Relaxed crystal structures

MnAlGe (P4/nmm), relaxed in revTPSS:
{"group": "P4/nmm", "origin": 1, "cell": {"a": 3.83, "c": 5.902}, "sites": [["Mn", "2a", 0, 0, 0], ["Al", "2c", 0, 0.5, 0.2984], ["Ge", "2c", 0, 0.5, 0.7225]]}

Mn2Ni5Al (P4/mmm), relaxed in r2SCAN:
{"group": "P4/mmm", "cell": {"a": 3.717, "c": 6.715}, "sites": [["Mn", "1a", 0, 0, 0], ["Mn", "1b", 0, 0, 0.5], ["Al", "1d", 0.5, 0.5, 0.5], ["Ni", "1c", 0.5, 0.5, 0], ["Ni", "4i", 0, 0.5, 0.2515]]}

Mn2Pd5Al (Pbam), relaxed in r2SCAN:
{"group": "Pbam", "cell": {"a": 5.424, "b": 10.629, "c": 4.067}, "sites": [["Mn", "4g", 0.1825, 0.1382, 0], ["Pd", "2b", 0, 0, 0.5], ["Pd", "4g", 0.1891, 0.3922, 0], ["Pd", "4h", 0.0724, 0.74, 0.5], ["Al", "2d", 0, 0.5, 0.5]]}
